Relaxed surfaces of CuAl2 (I4/mcm)

Miller indices refer to the conventional cell with roughly a = 6.0 Å, c = 4.8 Å. A slab's termination, or an adsorbate's site, needn't be the most stable one. Unless it was free, the lattice is the bulk crystal's, which may come from another functional.

A (110) slab (16 Al and 8 Cu atoms), relaxed in PBEsol with the first 12 atoms held:
24
Lattice="4.8256 0 0 2.4128 4.2393 0 0 0 29.7468" pbc="T T F"
Al 2.413 0.769 11.309
Al 2.413 3.47 11.309
Al 4.826 2.12 12.66
Cu 1.206 0 13.429
Cu 3.619 0 13.429
Al 2.413 2.12 14.198
Al 4.826 0.769 15.549
Al 4.826 3.47 15.549
Al 2.413 2.12 16.899
Cu 1.206 0 17.668
Cu 3.619 0 17.668
Al 4.826 2.12 18.438
Al 4.826 0.749 7.056
Al 4.826 3.49 7.056
Al 2.413 2.12 8.341
Cu 1.206 0 9.208
Cu 3.619 0 9.208
Al 4.826 2.12 9.936
Al 2.413 0.752 19.771
Al 2.413 3.488 19.771
Al 4.826 2.12 21.18
Cu 1.206 0 21.879
Cu 3.619 0 21.879
Al 2.413 2.12 22.406

A (211) slab (20 Al and 10 Cu atoms), relaxed in PBEsol:
30
Lattice="4.8778 0 0 1.2974 7.5859 0 0 0 24.6866" pbc="T T F"
Cu 2.066 6.742 7.213
Al 4.592 3.314 7.547
Al 1.856 1.303 7.726
Al 4.463 6.26 7.681
Al 2.096 4.454 7.96
Cu 4.314 0.893 8.191
Cu 3.107 2.608 9.435
Al 1.971 6.75 9.684
Al 4.35 4.804 9.993
Al 0.66 2.205 10.114
Al 3.05 0.256 10.362
Cu 1.92 4.372 10.57
Cu 5.59 6.082 11.781
Al 3.149 2.613 11.987
Al 0.642 0.667 12.289
Al 3.147 5.658 12.398
Al 0.64 3.713 12.7
Cu 3.076 0.244 12.905
Cu 1.868 1.953 14.117
Al 5.616 6.07 14.325
Al 3.129 4.121 14.573
Al 4.316 1.521 14.694
Al 3.115 7.162 15.003
Cu 0.681 3.717 15.252
Cu 4.352 5.433 16.495
Al 1.692 1.872 16.726
Al 4.203 0.065 17.006
Al 1.932 5.023 16.961
Al 4.075 3.012 17.14
Cu 3.019 7.17 17.473

A (101) slab (16 Al and 8 Cu atoms), relaxed in PBEsol:
24
Lattice="4.8778 0 0 1.1935 4.7296 0 0 0 27.9792" pbc="T T F"
Al 3.09 0.075 7.176
Cu 0.685 0.458 7.437
Al 1.873 2.675 7.777
Al 4.256 2.054 8.938
Cu 5.498 4.245 9.343
Al 1.847 0.176 9.685
Al 1.843 2.609 10.844
Cu 4.286 3.298 11.194
Al 4.355 0.783 11.528
Al 1.828 0.203 12.703
Cu 3.089 2.402 13.064
Al 5.53 3.089 13.397
Al 4.33 0.791 14.583
Cu 1.893 1.478 14.915
Al 3.154 3.678 15.276
Al 5.505 3.098 16.451
Cu 0.696 0.583 16.785
Al 3.139 1.272 17.135
Al 3.134 3.705 18.295
Cu 5.555 4.365 18.637
Al 0.725 1.826 19.041
Al 3.108 1.205 20.202
Cu 4.297 3.422 20.542
Al 1.892 3.806 20.803

A (321) slab (28 Al and 14 Cu atoms), relaxed in PBEsol with the first 15 atoms held:
42
Lattice="4.8778 0 0 -1.0895 11.3093 0 0 0 25.0019" pbc="T T F"
Al 4.209 0.442 10.715
Cu 1.894 6.449 10.858
Al 3.14 8.682 10.93
Al -0.545 6.161 11.571
Cu 0.701 8.393 11.644
Al 4.353 3.091 11.786
Al 1.822 4.33 12.287
Cu -0.493 10.337 12.43
Al 1.842 1.26 12.502
Al 1.946 10.049 13.143
Cu 4.281 0.972 13.216
Al 1.966 6.979 13.358
Al -0.565 8.218 13.859
Cu 3.088 2.916 14.002
Al 4.333 5.148 14.075
Al 0.789 2.87 7.295
Al 3.165 4.087 7.567
Al 3.031 0.898 7.926
Cu 0.833 9.996 7.863
Al 3.234 9.631 8.388
Cu 0.606 0.632 8.453
Al 3.204 6.629 8.627
Al 0.728 7.888 9.065
Cu 4.267 2.555 9.344
Al 0.641 4.89 9.292
Al 1.816 2.323 10.042
Cu 3.094 4.507 10.113
Al 0.756 10.53 10.259
Al 0.648 2.63 14.676
Cu 1.902 4.876 14.754
Al -0.49 10.855 14.926
Al 2.983 0.798 15.37
Cu 0.706 6.801 15.616
Al 1.943 8.967 15.726
Al 3.177 6.505 16.207
Cu -0.526 8.753 16.348
Al 2.963 3.418 16.567
Al 0.486 4.595 16.8
Cu 3.123 10.727 17.124
Al 0.498 1.732 17.26
Al 0.672 10.555 17.557
Cu 2.929 1.356 17.787

A (321) slab (56 Al and 28 Cu atoms), relaxed in PBEsol:
84
Lattice="4.8778 0 0 -2.1791 22.6186 0 0 0 25.9306" pbc="T T F"
Cu -1.405 21.634 7.228
Al 1.941 1.138 7.429
Al 1.026 21.264 7.773
Cu 4.367 0.968 7.868
Al 2.086 7.177 8.256
Al 1.101 18.358 8.273
Al -1.383 19.553 8.421
Al -0.397 8.368 8.499
Cu 3.123 2.966 8.614
Al 4.292 5.216 8.835
Cu 2.153 14.217 8.823
Al 3.252 16.423 8.888
Al 0.662 2.767 9.21
Al -0.329 13.841 9.333
Cu 1.89 4.943 9.376
Cu 0.827 16.132 9.431
Al -0.363 10.886 9.547
Al -1.467 22.193 9.628
Al 3.1 0.852 10.048
Al 2.041 12.12 10.017
Al 1.939 9.158 10.244
Cu 0.679 6.831 10.305
Cu -0.376 18.078 10.272
Al 0.873 20.345 10.339
Al 3.11 6.571 10.998
Cu -0.486 8.77 11.042
Al 2.053 17.835 11.029
Cu -1.558 20.058 10.988
Al 3.125 3.488 11.104
Al 2.067 14.754 11.234
Al 0.615 4.684 11.635
Al -0.446 15.971 11.674
Al 0.647 1.679 11.778
Cu 3.22 10.716 11.787
Cu 2.121 22.027 11.78
Al -0.433 12.932 11.9
Cu 3.088 1.364 12.509
Al 0.769 10.434 12.489
Al -0.332 21.76 12.46
Cu 2.008 12.63 12.58
Al -0.324 18.641 12.744
Al 0.777 7.33 12.751
Al 3.115 8.577 13.18
Al 2.037 19.885 13.186
Cu 1.885 3.278 13.35
Al 3.123 5.474 13.442
Cu 0.804 14.543 13.421
Al 2.045 16.766 13.471
Al 4.325 2.976 14.03
Cu 0.672 5.191 14.143
Al 3.245 14.228 14.153
Cu -0.408 16.499 14.15
Al 3.277 11.223 14.296
Al 2.159 22.555 14.257
Al 1.825 1.153 14.697
Al 0.767 12.419 14.827
Cu -0.5 7.137 14.888
Al 0.782 9.336 14.933
Cu -1.607 18.468 14.942
Al -0.34 20.691 14.901
Cu 3.213 9.076 15.625
Al 0.84 18.181 15.592
Al 1.953 6.749 15.687
Cu 2.089 20.448 15.658
Al 1.851 3.787 15.913
Al 0.792 15.056 15.883
Al 3.18 16.333 16.302
Al 4.255 5.021 16.384
Cu 0.886 22.394 16.499
Al 4.221 2.067 16.598
Cu 2.002 10.965 16.554
Al 3.23 13.141 16.721
Al -1.539 22.103 17.042
Cu 1.739 1.69 17.108
Al -0.4 10.691 17.095
Cu 0.769 12.941 17.317
Al -0.588 7.539 17.432
Al -1.781 18.973 17.509
Al 1.806 8.73 17.675
Al 0.612 20.168 17.658
Cu -0.475 14.939 18.062
Al 0.687 17.262 18.157
Al 1.951 14.769 18.502
Cu 3.118 16.892 18.702
